Relaxed structures from a DFT study of gaseous InH3(AsH3); name: (arsine)trihydridoindium

They can include metastable forms and fragments. An ion may have rearranged or come apart. Learned potentials proposed many of the starting structures.

The neutral form of InH3(AsH3) (1 As, 6 H and 1 In atoms, singlet), relaxed in ωB97X-D3(BJ):
8
pbc="F F F"
In 0.858 0.014 -1.373
H 1.196 -1.68 -1.379
H 2.068 1.109 -0.808
H -0.42 0.617 -2.364
As -0.625 -0.01 1.003
H -1.873 -0.843 1.1
H -1.215 1.268 1.534
H 0.01 -0.474 2.285

The cation of InH3(AsH3) (1 As, 6 H and 1 In atoms, charge +1, doublet), relaxed in ωB97X-D3(BJ):
8
pbc="F F F"
In 0.197 1.086 -1.395
H 1.21 -1.378 -1.526
H 1.878 1.482 -1.253
H 0.511 -1.522 -1.762
As -0.745 0.227 1.047
H -1.781 -0.849 0.984
H -1.467 1.276 1.833
H 0.198 -0.32 2.074

The anion of InH3(AsH3) (1 As, 6 H and 1 In atoms, charge -1, doublet), relaxed in ωB97X-D3(BJ):
8
pbc="F F F"
In 0.179 0.394 -1.426
H 0.275 -1.071 -2.417
H 1.625 1.405 -1.569
H -1.317 1.305 -1.704
As 0.254 -0.565 1.249
H -1.162 -1.096 1.166
H -0.151 0.782 1.813
H 0.297 -1.153 2.889
